Relaxed crystal structures

RbRh2Sb2 (I4/mmm), relaxed in r2SCAN:
{"group": "I4/mmm", "cell": {"a": 4.187, "c": 15.133}, "sites": [["Rb", "2a", 0, 0, 0], ["Rh", "4d", 0, 0.5, 0.25], ["Sb", "4e", 0, 0, 0.3497]]}

NaRh2Sb2 (I4/mmm), relaxed in r2SCAN:
{"group": "I4/mmm", "cell": {"a": 4.173, "c": 12.805}, "sites": [["Na", "2a", 0, 0, 0], ["Rh", "4d", 0, 0.5, 0.25], ["Sb", "4e", 0, 0, 0.369]]}

BaRh2Sb2 (I4/mmm), no spin, relaxed in r2SCAN:
{"group": "I4/mmm", "cell": {"a": 4.286, "c": 13.604}, "sites": [["Ba", "2a", 0, 0, 0], ["Rh", "4d", 0, 0.5, 0.25], ["Sb", "4e", 0, 0, 0.3578]]}

KIr2Sb2 (I4/mmm), relaxed in r2SCAN:
{"group": "I4/mmm", "cell": {"a": 4.178, "c": 14.525}, "sites": [["K", "2a", 0, 0, 0], ["Ir", "4d", 0, 0.5, 0.25], ["Sb", "4e", 0, 0, 0.3562]]}

BaPd2Sb2 (I4/mmm), no spin, relaxed in r2SCAN:
{"group": "I4/mmm", "cell": {"a": 4.741, "c": 11.119}, "sites": [["Ba", "2a", 0, 0, 0], ["Pd", "4d", 0, 0.5, 0.25], ["Sb", "4e", 0, 0, 0.3646]]}
